Relaxed structures from a DFT study of interstitial H in a stack of amorphous HfO2 between W(110) electrodes with 6.2 more O per nm²

They can include metastable forms and reference structures, such as a clean host or a free molecule. Learned potentials proposed many of the starting structures, and made any amorphous part.

A periodic cell (HHf52O118W80), relaxed in r2SCAN:
251
Lattice="10.3903 0 0 -0.9665 10.9352 0 -1.0394 0.0606 28.8357" pbc="T T T"
W 0.13 2.038 0.034
W 7.895 2.574 0.027
W 7.698 5.376 0.001
W 7.147 10.828 0.019
W 2.537 4.058 0.058
W -0.098 4.814 0.331
W 0.871 8.533 2.136
W 5.954 9.881 2.143
W 3.279 10.592 2.121
W 1.586 0.325 2.176
W 9.332 1 2.228
W 6.656 1.683 2.221
W 4.008 2.368 2.165
W 1.366 3.024 2.249
W 6.447 4.406 2.217
W 3.782 5.097 2.218
W 8.823 6.509 2.231
W 6.195 7.147 2.164
W 3.548 7.859 2.16
W 8.6 9.195 2.156
W 9.08 3.713 2.284
W 1.135 5.821 2.268
W 5.445 0.68 4.415
W 2.791 1.357 4.447
W 4.977 6.156 4.429
W 7.395 8.196 4.436
W 4.731 8.89 4.399
W 2.113 9.552 4.396
W -0.627 10.248 4.409
W 7.14 10.925 4.45
W 0.136 2.033 4.502
W 7.87 2.719 4.473
W 5.206 3.413 4.452
W 2.555 4.09 4.456
W -0.117 4.767 4.472
W 7.621 5.453 4.465
W 2.325 6.836 4.452
W -0.357 7.503 4.451
H 0.769 10.004 5.582
W 3.54 7.869 6.646
W 5.944 9.869 6.639
W 9.336 0.988 6.739
W 6.667 1.7 6.653
W 3.994 2.391 6.673
W 1.343 3.074 6.748
W 6.426 4.415 6.695
W 3.786 5.1 6.686
W 1.064 5.784 6.661
W 6.188 7.157 6.666
W 0.843 8.53 6.688
W 8.579 9.188 6.718
W 3.282 10.582 6.699
W 9.082 3.757 6.772
W 8.834 6.461 6.762
W 1.587 0.374 6.852
W 2.245 6.858 8.611
W 5.514 0.692 8.721
W 4.985 6.128 8.849
W 7.945 2.678 8.895
W 2.569 4.164 8.865
W -0.27 7.385 8.919
W 7.358 8.124 8.943
W 4.796 8.764 8.911
W -0.527 10.098 8.933
W 7.126 10.916 8.85
W 0.333 2.062 9.041
W 5.314 3.311 8.953
W 2.099 9.657 8.993
W 3.072 1.471 9.06
W 7.542 5.426 9.053
W -0.028 4.667 9.224
O 3.288 5.873 10.139
O 5.386 10.376 10.187
O 7.929 9.652 10.262
O 0.621 0.588 10.41
O 3.599 3.207 10.385
O 8.307 4.065 10.412
O 5.772 4.841 10.414
O 8.292 1.325 10.526
O 7.91 6.88 10.521
O 3.378 8.723 10.517
O 3.113 0.173 10.82
O 0.359 3.234 10.773
O 0.086 6.286 10.779
Hf 1.737 7.595 11.39
Hf 6.811 2.829 11.552
Hf 4.059 4.893 11.839
O -0.022 8.616 11.802
Hf 3.864 10.428 11.827
Hf 6.969 10.582 11.914
Hf 0.501 10.57 12.023
O 6.231 0.983 12.124
Hf 9.041 7.174 12.199
Hf -0.073 2.387 12.538
O 5.414 9.23 12.511
O 9.849 0.175 12.565
O 2.543 6.198 12.588
O 2.318 9.203 12.736
O 5.505 3.651 12.85
O 1.754 1.521 12.921
O 8.289 2.558 12.897
O 7.879 8.813 12.897
O 5.113 6.131 13.183
O 3.019 3.858 13.264
O 0.031 6.478 13.559
O 4.201 0.358 13.73
O 7.793 6.396 13.693
O -0.002 4.003 13.758
Hf 6.147 7.814 13.768
O 0.279 9.882 14.144
O 7.733 0.119 14.237
Hf 1.662 5.196 14.174
Hf 3.21 2.073 14.28
O -0.389 1.443 14.597
Hf 8.717 10.181 14.558
Hf 5.434 4.73 14.708
Hf 2.214 9.748 14.74
Hf 8.063 2.163 14.913
O 7.323 4.068 14.925
Hf 9.133 5.491 14.959
O 4.528 8.671 14.969
O 7.162 8.829 15.307
O 4.684 2.946 15.515
O 1.944 3.221 15.535
O 3.482 5.478 15.495
O 2.329 0.721 15.68
O 5.83 6.583 15.809
O 2.173 7.97 15.802
O 0.647 5.564 15.919
Hf 5.57 10.236 15.861
O -1.068 7.538 15.978
O 6.716 1.335 16.21
Hf 0.577 1.837 16.377
O 9.244 3 16.372
O 3.511 10.442 16.409
O 8.828 10.856 16.502
Hf 3.932 7.302 16.605
O 8.233 5.515 16.861
Hf 7.462 7.46 16.935
Hf 2.783 4.266 17.236
Hf 0.65 7.352 17.165
O 0.645 9.487 17.361
Hf 5.456 2.381 17.457
O 6.197 9.22 17.468
Hf 2.97 0.047 17.645
O 4.862 4.405 17.7
O 2.569 6.254 17.714
O 0.845 3.368 17.81
O 3.458 2.086 17.934
Hf 9.227 4.198 18.073
O 7.296 3.219 18.178
O 1.072 0.941 18.306
O -0.022 5.801 18.455
O 8.678 8.185 18.521
Hf -1.122 10.174 18.457
O 5.796 0.593 18.624
O 4.073 8.417 18.565
O 6.514 6.744 18.712
O 8.438 0.059 19.045
O 1.228 7.802 19.163
O 2.482 4.287 19.307
Hf 6.137 4.806 19.334
Hf 5.735 9.746 19.42
O 2.292 10.666 19.565
Hf 7.71 1.879 19.737
Hf 1.423 2.571 19.736
O -0.799 2.661 19.713
O 8.138 5.106 19.745
O 5.61 2.775 19.795
Hf 1.282 5.81 19.995
Hf 2.739 8.551 20.112
Hf 8.092 7.114 20.191
Hf 4.663 1.088 20.411
O -0.629 9.894 20.363
O 6.657 8.549 20.825
O 3.068 2.221 20.942
O 4.191 9.872 20.868
O 6.85 0.6 20.987
O 2.834 6.641 21.025
O -0.395 6.769 21.007
O 0.802 4.096 21.159
O 5.836 5.24 21.209
O 0.813 1.439 21.59
O 7.742 2.928 21.622
O 1.781 9.191 21.852
Hf 0.091 10.257 22.09
Hf -0.634 2.996 22.182
O 7.732 6.885 22.41
O 4.839 1.113 22.478
O 4.106 8.097 22.812
Hf 6.887 1.353 22.947
Hf 2.418 2.289 22.939
Hf 6.96 4.88 22.867
Hf 6.105 8.139 22.91
Hf 3.459 10.04 22.889
O 9.105 4.783 23.03
Hf 3.308 6.174 23.014
Hf -0.577 6.736 23.006
O 2.634 0.235 23.238
O 8.913 1.298 23.208
O -0.928 8.887 23.18
O 5.698 10.141 23.338
O 3.013 4.201 23.435
O 1.395 6.715 23.491
O 5.403 6.143 23.571
O 6.271 3.193 23.692
O 0.593 2.641 23.842
O 3.625 10.16 24.915
O 0.787 0.113 24.96
O 3.001 2.072 24.978
O 6.218 8.178 24.988
O 6.767 1.173 25.113
Hf -0.758 1.417 25.121
O 7.239 5.296 25.134
O -0.865 7.013 25.061
O 3.334 6.367 25.196
O 1.079 8.97 25.172
O 7.819 10.449 25.24
Hf -0.995 9.154 25.29
Hf 1.818 10.967 25.383
O 8.69 3.159 25.471
Hf 2.801 4.032 25.626
O 0.947 4.96 25.555
Hf 5.774 10.135 25.642
O 4.816 4.334 25.727
Hf 1.422 7.015 25.711
Hf 6.509 3.146 25.756
Hf 5.465 6.333 25.805
Hf -1.202 5.081 26.184
O -0.046 1.048 27.332
O 0.066 6.653 27.277
O 4.774 7.655 27.339
O 2.828 0.195 27.382
O 2.477 3.01 27.444
O 7.292 4.122 27.379
O 2.128 8.264 27.44
O -0.631 9.141 27.369
O 4.598 10.432 27.413
O 5.268 2.325 27.458
O 7.015 9.672 27.467
O -0.284 3.808 27.643
W 4.463 0.647 28.75
W 1.732 1.339 28.726
W -1.241 7.513 28.74
W 6.481 8.025 28.722
W 3.748 8.826 28.707
W 1.092 9.535 28.73
W -1.625 10.355 28.724
W 4.137 3.444 28.833
W 4.129 6.079 28.808
W 1.47 6.754 28.817

A periodic cell (HHf52O118W80), relaxed in r2SCAN:
251
Lattice="10.3903 0 0 -0.9665 10.9352 0 -1.0394 0.0606 28.8357" pbc="T T T"
W 0.128 2.038 0.033
W 7.892 2.574 0.026
W 7.695 5.377 0.001
W 7.144 10.829 0.02
W 2.536 4.06 0.056
W -0.102 4.816 0.33
W 0.868 8.534 2.138
W 5.95 9.881 2.146
W 3.274 10.594 2.126
W 1.582 0.325 2.168
W 9.33 1.001 2.228
W 6.654 1.684 2.222
W 4.009 2.372 2.158
W 1.364 3.028 2.245
W 6.445 4.407 2.216
W 3.781 5.1 2.216
W 8.821 6.511 2.233
W 6.192 7.148 2.164
W 3.544 7.859 2.163
W 8.597 9.195 2.158
W 9.078 3.714 2.283
W 1.131 5.823 2.267
W 5.444 0.677 4.415
W 2.811 1.391 4.431
W 4.977 6.156 4.43
W 7.393 8.197 4.437
W 4.728 8.888 4.402
W 2.097 9.531 4.419
W -0.633 10.225 4.421
W 0.126 2.041 4.498
W 7.866 2.719 4.473
W 5.206 3.416 4.451
W 2.554 4.098 4.454
W -0.118 4.768 4.471
W 7.621 5.454 4.464
W 2.323 6.833 4.452
W -0.354 7.509 4.457
W 7.137 10.924 4.451
H 0.961 10.845 5.114
W 3.537 7.868 6.649
W 5.946 9.868 6.641
W 9.336 0.986 6.738
W 6.667 1.702 6.655
W 3.991 2.387 6.675
W 1.343 3.066 6.746
W 6.425 4.413 6.696
W 3.785 5.098 6.685
W 1.064 5.788 6.662
W 6.187 7.156 6.667
W 0.842 8.555 6.664
W 8.588 9.187 6.717
W 3.282 10.579 6.701
W 9.082 3.757 6.771
W 8.834 6.462 6.761
W 1.579 0.328 6.865
W 2.244 6.861 8.611
W 5.512 0.691 8.725
W 4.982 6.126 8.848
W 7.129 10.915 8.848
W 7.948 2.677 8.893
W 2.565 4.161 8.862
W -0.26 7.387 8.911
W 7.356 8.122 8.943
W 4.793 8.764 8.909
W -0.528 10.102 8.947
W 0.33 2.061 9.041
W 5.31 3.311 8.954
W 2.097 9.653 9
W 3.072 1.468 9.063
W 7.539 5.426 9.054
W -0.034 4.667 9.221
O 3.283 5.867 10.135
O 5.386 10.374 10.188
O 7.93 9.649 10.261
O 0.623 0.595 10.42
O 3.596 3.204 10.381
O 8.305 4.065 10.411
O 5.771 4.838 10.413
O 8.29 1.324 10.528
O 7.901 6.876 10.523
O 3.379 8.717 10.52
O 3.114 0.169 10.823
O 0.356 3.236 10.77
O 0.082 6.288 10.774
Hf 1.733 7.594 11.39
Hf 6.81 2.823 11.549
Hf 4.059 4.892 11.837
O -0.025 8.615 11.802
Hf 3.865 10.424 11.828
Hf 6.969 10.579 11.913
Hf 0.503 10.567 12.027
O 6.231 0.978 12.127
Hf 9.038 7.172 12.197
Hf -0.074 2.382 12.533
O 5.414 9.227 12.51
O 9.848 0.17 12.566
O 2.542 6.195 12.585
O 2.316 9.2 12.737
O 5.506 3.649 12.847
O 1.754 1.521 12.922
O 8.288 2.556 12.896
O 7.877 8.81 12.897
O 5.112 6.129 13.18
O 3.022 3.857 13.265
O 0.03 6.475 13.555
O 4.2 0.356 13.73
O 7.793 6.393 13.692
O -0.001 3.999 13.754
Hf 6.147 7.812 13.768
O 0.279 9.88 14.146
O 7.733 0.117 14.238
Hf 1.662 5.193 14.171
Hf 3.21 2.072 14.279
O -0.39 1.441 14.596
Hf 8.716 10.179 14.559
Hf 5.433 4.727 14.705
Hf 2.215 9.747 14.742
Hf 8.063 2.161 14.911
O 7.322 4.066 14.924
Hf 9.133 5.488 14.957
O 4.527 8.67 14.968
O 7.161 8.827 15.307
O 4.684 2.944 15.514
O 1.944 3.22 15.534
O 3.482 5.477 15.494
O 2.33 0.72 15.68
O 5.83 6.581 15.807
O 2.173 7.968 15.803
O 0.646 5.563 15.917
Hf 5.57 10.235 15.861
O -1.068 7.538 15.977
O 6.716 1.333 16.21
Hf 0.576 1.835 16.375
O 9.245 3 16.369
O 3.511 10.441 16.409
O 8.828 10.854 16.502
Hf 3.932 7.3 16.605
O 8.233 5.513 16.859
Hf 7.462 7.458 16.935
Hf 2.783 4.265 17.235
Hf 0.65 7.351 17.164
O 0.645 9.485 17.362
Hf 5.456 2.379 17.457
O 6.196 9.218 17.468
Hf 2.969 0.046 17.646
O 4.861 4.403 17.701
O 2.57 6.253 17.713
O 0.845 3.366 17.809
O 3.458 2.085 17.934
Hf 9.227 4.197 18.072
O 7.296 3.217 18.177
O 1.071 0.94 18.306
O -0.021 5.799 18.453
O 8.677 8.184 18.522
Hf -1.123 10.173 18.457
O 5.795 0.592 18.625
O 4.073 8.417 18.568
O 6.513 6.742 18.71
O 8.437 0.057 19.045
O 1.228 7.801 19.164
O 2.48 4.287 19.306
Hf 6.137 4.804 19.333
Hf 5.734 9.744 19.42
O 2.291 10.666 19.566
Hf 7.711 1.878 19.737
Hf 1.422 2.57 19.736
O -0.799 2.66 19.713
O 8.139 5.105 19.743
O 5.61 2.774 19.796
Hf 1.28 5.809 19.996
Hf 2.738 8.551 20.113
Hf 8.09 7.113 20.191
Hf 4.663 1.087 20.411
O -0.629 9.894 20.364
O 6.655 8.547 20.825
O 3.068 2.221 20.943
O 4.19 9.872 20.869
O 6.85 0.6 20.988
O 2.833 6.64 21.027
O -0.397 6.768 21.007
O 0.802 4.096 21.16
O 5.841 5.242 21.208
O 0.812 1.439 21.592
O 7.742 2.928 21.623
O 1.78 9.191 21.854
Hf 0.09 10.258 22.092
Hf -0.635 2.996 22.184
O 7.732 6.886 22.412
O 4.839 1.114 22.479
O 4.105 8.098 22.814
Hf 6.887 1.353 22.947
Hf 2.416 2.289 22.939
Hf 6.959 4.88 22.868
Hf 6.104 8.139 22.912
Hf 3.458 10.041 22.89
O 9.104 4.783 23.032
Hf 3.306 6.175 23.015
Hf -0.579 6.737 23.007
O 2.634 0.235 23.238
O 8.913 1.297 23.209
O -0.929 8.887 23.181
O 5.697 10.141 23.339
O 3.012 4.202 23.435
O 1.393 6.715 23.492
O 5.401 6.143 23.572
O 6.27 3.193 23.693
O 0.592 2.642 23.844
O 3.623 10.161 24.916
O 0.785 0.112 24.958
O 3 2.073 24.978
O 6.215 8.178 24.989
O 6.768 1.173 25.114
Hf -0.761 1.417 25.123
O 7.237 5.297 25.135
O -0.866 7.014 25.062
O 3.333 6.367 25.197
O 1.078 8.97 25.173
O 7.818 10.448 25.241
Hf -0.996 9.155 25.291
Hf 1.816 10.968 25.384
O 8.688 3.16 25.471
Hf 2.8 4.033 25.625
O 0.946 4.96 25.556
Hf 5.772 10.135 25.644
O 4.814 4.335 25.727
Hf 1.421 7.016 25.712
Hf 6.508 3.147 25.756
Hf 5.464 6.333 25.807
Hf -1.204 5.082 26.183
O -0.05 1.05 27.328
O 0.064 6.655 27.278
O 4.771 7.658 27.342
O 2.825 0.194 27.382
O 2.476 3.011 27.443
O 7.291 4.124 27.379
O 2.126 8.265 27.442
O -0.633 9.142 27.37
O 4.596 10.433 27.414
O 5.266 2.326 27.457
O 7.012 9.673 27.468
O -0.285 3.809 27.643
W 1.729 1.341 28.724
W -1.244 7.513 28.741
W 6.479 8.027 28.723
W 3.745 8.83 28.709
W 1.09 9.536 28.731
W -1.626 10.357 28.722
W 4.46 0.644 28.753
W 4.137 3.447 28.829
W 4.128 6.081 28.806
W 1.468 6.757 28.819

A periodic cell (HHf52O118W80), relaxed in r2SCAN:
251
Lattice="10.3903 0 0 -0.9665 10.9352 0 -1.0394 0.0606 28.8357" pbc="T T T"
W 0.13 2.038 0.036
W 7.893 2.574 0.026
W 5.176 3.384 -0.001
W 7.147 10.828 0.021
W 2.538 4.061 0.058
W -0.096 4.817 0.333
W 0.869 8.538 2.13
W 5.953 9.884 2.146
W 3.278 10.595 2.124
W 1.586 0.329 2.178
W 9.33 1.002 2.228
W 6.654 1.685 2.222
W 4.007 2.372 2.166
W 1.367 3.027 2.248
W 6.446 4.407 2.216
W 3.781 5.1 2.218
W 8.816 6.506 2.224
W 6.191 7.15 2.164
W 3.546 7.862 2.162
W 8.601 9.198 2.164
W 9.076 3.713 2.281
W 1.134 5.824 2.268
W 5.446 0.684 4.416
W 4.978 6.158 4.43
W -0.39 7.458 4.442
W 7.393 8.201 4.438
W 4.732 8.895 4.402
W 2.126 9.595 4.418
W -0.624 10.288 4.429
W 2.786 1.354 4.452
W 0.133 2.043 4.498
W 7.866 2.722 4.475
W 5.203 3.414 4.451
W 2.554 4.094 4.455
W -0.117 4.761 4.473
W 7.615 5.452 4.464
W 2.332 6.834 4.454
W 7.139 10.929 4.452
H 0.511 8.955 4.975
W 3.542 7.871 6.647
W 5.945 9.873 6.644
W 9.34 0.993 6.743
W 6.666 1.701 6.655
W 3.992 2.39 6.671
W 1.343 3.066 6.744
W 6.426 4.415 6.697
W 3.784 5.099 6.688
W 1.065 5.79 6.662
W 6.185 7.156 6.669
W 0.855 8.563 6.716
W 8.577 9.189 6.719
W 3.275 10.583 6.696
W 1.592 0.33 6.787
W 9.082 3.758 6.773
W 8.834 6.464 6.769
W 2.246 6.86 8.614
W 5.511 0.696 8.724
W 7.129 10.919 8.849
W 7.944 2.682 8.898
W 5.314 3.31 8.948
W 2.567 4.16 8.863
W 4.986 6.128 8.851
W -0.264 7.394 8.926
W 7.359 8.127 8.945
W 4.797 8.763 8.911
W -0.516 10.118 8.924
W 0.337 2.066 9.031
W 2.105 9.661 8.998
W 3.049 1.46 9.05
W 7.544 5.43 9.055
W -0.03 4.674 9.222
O 3.283 5.865 10.137
O 5.384 10.376 10.188
O 7.934 9.655 10.258
O 0.622 0.596 10.412
O 3.596 3.196 10.373
O 8.301 4.066 10.415
O 5.766 4.833 10.418
O 8.286 1.327 10.529
O 7.906 6.881 10.525
O 3.376 8.72 10.518
O 3.117 0.175 10.825
O 0.352 3.237 10.766
O 0.085 6.281 10.781
Hf 1.737 7.591 11.393
Hf 6.807 2.825 11.552
Hf 4.059 4.889 11.84
O -0.021 8.612 11.8
Hf 3.864 10.423 11.831
Hf 6.968 10.579 11.911
Hf 0.5 10.568 12.02
O 6.228 0.979 12.127
Hf 9.041 7.172 12.201
Hf -0.076 2.384 12.53
O 5.415 9.225 12.509
O 9.847 0.172 12.562
O 2.545 6.196 12.59
O 2.317 9.199 12.738
O 1.751 1.519 12.92
O 8.286 2.557 12.896
O 5.5 3.645 12.852
O 7.879 8.811 12.897
O 5.114 6.126 13.181
O 3.015 3.854 13.261
O 0.032 6.475 13.56
O 4.199 0.355 13.732
O 7.794 6.394 13.694
O -0.003 3.999 13.753
Hf 6.148 7.811 13.768
O 0.277 9.88 14.142
O 7.731 0.117 14.236
Hf 1.661 5.192 14.173
Hf 3.209 2.071 14.278
O -0.391 1.441 14.595
Hf 8.715 10.18 14.556
Hf 5.432 4.726 14.708
Hf 2.211 9.746 14.741
Hf 8.062 2.16 14.911
O 7.321 4.065 14.925
Hf 9.133 5.486 14.959
O 4.527 8.669 14.967
O 7.161 8.827 15.307
O 4.681 2.944 15.515
O 1.943 3.219 15.534
O 3.481 5.476 15.493
O 2.328 0.719 15.679
O 5.829 6.581 15.808
O 2.172 7.967 15.802
O 0.646 5.56 15.919
Hf 5.569 10.234 15.86
O -1.068 7.535 15.978
O 6.715 1.333 16.209
Hf 0.575 1.834 16.375
O 9.244 3 16.368
O 3.51 10.439 16.409
O 8.828 10.854 16.501
Hf 3.931 7.3 16.604
O 8.232 5.512 16.86
Hf 7.462 7.458 16.934
Hf 2.782 4.264 17.234
Hf 0.65 7.35 17.165
O 0.644 9.484 17.361
Hf 5.455 2.378 17.457
O 6.195 9.217 17.467
Hf 2.968 0.045 17.646
O 4.861 4.403 17.699
O 2.57 6.253 17.713
O 0.844 3.364 17.809
O 3.457 2.084 17.935
Hf 9.227 4.196 18.072
O 7.296 3.216 18.177
O 1.07 0.939 18.306
O -0.021 5.798 18.454
O 8.677 8.183 18.521
Hf -1.124 10.172 18.456
O 5.793 0.591 18.624
O 4.073 8.416 18.568
O 6.513 6.742 18.71
O 8.436 0.057 19.044
O 1.228 7.8 19.163
O 2.48 4.286 19.306
Hf 6.138 4.804 19.332
Hf 5.733 9.743 19.419
O 2.29 10.665 19.566
Hf 7.71 1.877 19.736
Hf 1.422 2.569 19.735
O -0.799 2.66 19.714
O 8.139 5.105 19.743
O 5.61 2.773 19.795
Hf 1.28 5.808 19.996
Hf 2.737 8.55 20.113
Hf 8.09 7.112 20.191
Hf 4.662 1.086 20.411
O -0.63 9.893 20.363
O 6.655 8.547 20.825
O 3.068 2.22 20.942
O 4.19 9.871 20.869
O 6.849 0.599 20.987
O 2.832 6.64 21.027
O -0.397 6.767 21.007
O 0.803 4.095 21.16
O 5.841 5.241 21.207
O 0.812 1.438 21.59
O 7.741 2.927 21.622
O 1.78 9.191 21.853
Hf 0.09 10.257 22.091
Hf -0.636 2.995 22.181
O 7.731 6.885 22.412
O 4.838 1.113 22.478
O 4.104 8.097 22.813
Hf 6.886 1.352 22.946
Hf 2.416 2.289 22.939
Hf 6.959 4.88 22.867
Hf 6.103 8.139 22.911
Hf 3.458 10.041 22.89
O 9.103 4.782 23.029
Hf 3.306 6.174 23.016
Hf -0.58 6.736 23.007
O 2.633 0.235 23.239
O 8.912 1.296 23.207
O -0.929 8.887 23.181
O 5.697 10.141 23.338
O 3.011 4.201 23.436
O 1.393 6.715 23.492
O 5.401 6.142 23.571
O 6.269 3.192 23.691
O 0.591 2.641 23.842
O 3.623 10.161 24.916
O 0.785 0.113 24.961
O 2.999 2.072 24.978
O 6.215 8.178 24.988
O 6.768 1.173 25.113
Hf -0.762 1.416 25.12
O 7.237 5.296 25.135
O -0.867 7.013 25.062
O 3.333 6.367 25.198
O 1.078 8.97 25.173
O 7.817 10.448 25.24
Hf -0.996 9.154 25.291
Hf 1.816 10.968 25.384
O 8.689 3.159 25.471
Hf 2.8 4.032 25.627
O 0.945 4.96 25.556
Hf 5.772 10.135 25.643
O 4.814 4.334 25.727
Hf 1.421 7.016 25.712
Hf 6.508 3.146 25.755
Hf 5.464 6.333 25.808
Hf -1.204 5.081 26.185
O -0.047 1.046 27.335
O 0.065 6.655 27.278
O 4.774 7.659 27.341
O 2.827 0.196 27.382
O 2.475 3.01 27.444
O 7.291 4.12 27.378
O 2.128 8.266 27.442
O -0.632 9.143 27.369
O 4.597 10.434 27.414
O 5.265 2.325 27.459
O 7.015 9.674 27.467
O -0.287 3.809 27.643
W 4.462 0.649 28.75
W 1.731 1.341 28.727
W -1.239 7.515 28.741
W 6.481 8.029 28.721
W 3.749 8.83 28.709
W 1.091 9.537 28.73
W -1.63 10.353 28.724
W 6.658 5.439 28.832
W 4.129 6.082 28.807
W 1.472 6.756 28.818

A periodic cell (HHf52O118W80), relaxed in r2SCAN:
251
Lattice="10.3903 0 0 -0.9665 10.9352 0 -1.0394 0.0606 28.8357" pbc="T T T"
W 0.138 2.037 0.031
W 7.904 2.572 0.025
W 7.707 5.377 0
W 7.155 10.827 0.019
W 2.545 4.06 0.055
W -0.089 4.813 0.333
W 0.881 8.534 2.135
W 5.956 9.876 2.138
W 3.282 10.59 2.125
W 1.598 0.326 2.166
W 9.344 1 2.224
W 6.661 1.683 2.218
W 4.015 2.367 2.16
W 1.376 3.026 2.247
W 6.456 4.404 2.217
W 3.79 5.097 2.216
W 8.833 6.51 2.232
W 6.202 7.147 2.165
W 3.552 7.858 2.163
W 8.609 9.196 2.161
W 9.085 3.713 2.283
W 1.14 5.823 2.269
W 5.443 0.679 4.411
W 2.799 1.351 4.445
W 5.214 3.414 4.448
W 4.987 6.155 4.43
W 2.335 6.836 4.448
W 7.401 8.188 4.434
W 4.73 8.889 4.4
W 2.084 9.565 4.429
W -0.536 10.234 4.406
W 7.113 10.93 4.416
W 0.146 2.045 4.492
W 7.88 2.718 4.478
W 2.564 4.09 4.452
W -0.108 4.769 4.475
W 7.631 5.453 4.468
W -0.347 7.511 4.459
H 8.486 10.579 5.593
W 6.671 1.696 6.649
W 3.55 7.866 6.642
W 0.867 8.564 6.642
W 5.944 9.865 6.647
W 3.997 2.384 6.666
W 1.358 3.067 6.736
W 6.434 4.409 6.697
W 3.795 5.098 6.683
W 1.082 5.792 6.659
W 6.193 7.15 6.673
W 3.281 10.576 6.683
W 1.609 0.313 6.772
W 9.35 1.04 6.797
W 9.094 3.762 6.784
W 8.846 6.456 6.772
W 8.598 9.14 6.76
W 2.262 6.861 8.614
W 5.514 0.689 8.713
W 7.934 2.679 8.908
W 5.323 3.3 8.933
W 2.574 4.158 8.859
W 4.998 6.119 8.853
W -0.233 7.409 8.904
W 4.799 8.756 8.913
W -0.477 10.133 8.915
W 7.122 10.902 8.857
W 3.037 1.455 9.038
W 0.372 2.081 9.038
W 7.363 8.112 8.971
W 2.106 9.658 8.989
W 7.556 5.428 9.064
W -0.003 4.692 9.217
O 3.295 5.848 10.125
O 5.364 10.371 10.192
O 7.902 9.638 10.28
O 0.606 0.598 10.417
O 3.598 3.18 10.36
O 8.274 4.047 10.43
O 5.752 4.804 10.429
O 8.278 1.32 10.522
O 3.365 8.712 10.514
O 7.852 6.856 10.565
O 3.12 0.178 10.819
O 0.337 3.252 10.776
O 0.061 6.303 10.773
Hf 1.715 7.599 11.389
Hf 6.788 2.838 11.56
Hf 4.049 4.889 11.844
O -0.037 8.623 11.803
Hf 3.855 10.419 11.834
Hf 6.958 10.589 11.919
Hf 0.495 10.574 12.021
O 6.212 0.983 12.12
Hf 9.022 7.182 12.201
Hf -0.088 2.388 12.533
O 5.407 9.226 12.512
O 9.839 0.177 12.566
O 2.532 6.199 12.577
O 2.306 9.203 12.737
O 1.741 1.522 12.92
O 8.272 2.551 12.896
O 5.476 3.638 12.868
O 7.87 8.819 12.908
O 5.103 6.125 13.185
O 2.987 3.855 13.25
O 0.02 6.478 13.553
O 4.191 0.358 13.733
O 7.782 6.399 13.702
O -0.021 4.003 13.759
Hf 6.138 7.814 13.772
O 0.27 9.885 14.145
O 7.721 0.121 14.24
Hf 1.647 5.197 14.167
Hf 3.202 2.077 14.274
O -0.399 1.444 14.597
Hf 8.708 10.182 14.558
Hf 5.425 4.733 14.718
Hf 2.202 9.752 14.743
Hf 8.055 2.163 14.914
O 7.315 4.068 14.926
Hf 9.123 5.49 14.958
O 4.52 8.672 14.971
O 7.151 8.831 15.311
O 4.666 2.952 15.523
O 1.933 3.222 15.531
O 3.47 5.479 15.49
O 2.323 0.725 15.68
O 5.819 6.585 15.814
O 2.163 7.971 15.802
O 0.636 5.567 15.916
Hf 5.562 10.238 15.865
O -1.076 7.543 15.977
O 6.705 1.338 16.21
Hf 0.568 1.838 16.375
O 9.237 3.001 16.373
O 3.503 10.442 16.411
O 8.821 10.857 16.503
Hf 3.921 7.304 16.607
O 8.226 5.517 16.862
Hf 7.456 7.463 16.936
Hf 2.779 4.264 17.23
Hf 0.64 7.354 17.163
O 0.64 9.49 17.36
Hf 5.45 2.384 17.461
O 6.194 9.224 17.472
Hf 2.963 0.05 17.646
O 4.859 4.41 17.7
O 2.561 6.252 17.713
O 0.841 3.37 17.808
O 3.452 2.088 17.937
Hf 9.223 4.2 18.073
O 7.292 3.222 18.179
O 1.066 0.944 18.306
O -0.029 5.804 18.455
O 8.677 8.187 18.52
Hf -1.127 10.176 18.456
O 5.791 0.595 18.625
O 4.069 8.415 18.563
O 6.512 6.747 18.715
O 8.435 0.062 19.048
O 1.225 7.804 19.161
O 2.481 4.287 19.304
Hf 6.133 4.81 19.335
Hf 5.734 9.748 19.423
O 2.288 10.668 19.566
Hf 7.708 1.883 19.737
Hf 1.422 2.572 19.734
O -0.801 2.664 19.714
O 8.134 5.108 19.747
O 5.606 2.776 19.794
Hf 1.282 5.81 19.989
Hf 2.735 8.553 20.11
Hf 8.093 7.116 20.191
Hf 4.661 1.089 20.411
O -0.632 9.894 20.363
O 6.658 8.551 20.826
O 3.067 2.223 20.942
O 4.189 9.872 20.868
O 6.847 0.602 20.987
O 2.833 6.642 21.023
O -0.394 6.769 21.006
O 0.802 4.098 21.156
O 5.832 5.239 21.211
O 0.813 1.44 21.588
O 7.74 2.93 21.623
O 1.78 9.19 21.852
Hf 0.09 10.257 22.09
Hf -0.634 2.996 22.18
O 7.733 6.884 22.409
O 4.838 1.114 22.478
O 4.107 8.097 22.812
Hf 6.886 1.354 22.947
Hf 2.418 2.289 22.937
Hf 6.96 4.879 22.866
Hf 6.106 8.139 22.91
Hf 3.459 10.04 22.888
O 9.105 4.782 23.029
Hf 3.309 6.174 23.011
Hf -0.577 6.735 23.005
O 2.634 0.235 23.236
O 8.913 1.298 23.206
O -0.928 8.885 23.18
O 5.698 10.141 23.337
O 3.015 4.201 23.434
O 1.396 6.714 23.49
O 5.404 6.143 23.572
O 6.27 3.193 23.693
O 0.592 2.642 23.84
O 3.625 10.162 24.915
O 0.787 0.112 24.955
O 3.001 2.072 24.977
O 6.219 8.178 24.987
O 6.771 1.173 25.113
Hf -0.758 1.416 25.118
O 7.24 5.296 25.134
O -0.862 7.012 25.061
O 3.336 6.365 25.195
O 1.081 8.969 25.17
O 7.821 10.448 25.237
Hf -0.993 9.153 25.289
Hf 1.818 10.967 25.382
O 8.693 3.159 25.47
Hf 2.804 4.033 25.623
O 0.949 4.959 25.553
Hf 5.776 10.136 25.641
O 4.818 4.335 25.73
Hf 1.425 7.015 25.71
Hf 6.513 3.147 25.757
Hf 5.468 6.333 25.804
Hf -1.2 5.08 26.184
O -0.04 1.044 27.331
O 0.07 6.651 27.278
O 4.781 7.652 27.342
O 2.832 0.192 27.38
O 2.486 3.011 27.443
O 7.3 4.124 27.378
O 2.135 8.261 27.437
O -0.625 9.138 27.367
O 4.604 10.428 27.412
O 5.275 2.325 27.458
O 7.022 9.672 27.467
O -0.278 3.807 27.641
W 4.468 0.641 28.749
W 1.741 1.342 28.724
W -1.233 7.512 28.742
W 6.492 8.025 28.722
W 3.755 8.827 28.706
W 1.1 9.533 28.728
W -1.622 10.348 28.72
W 4.146 3.443 28.833
W 4.139 6.078 28.81
W 1.478 6.755 28.816
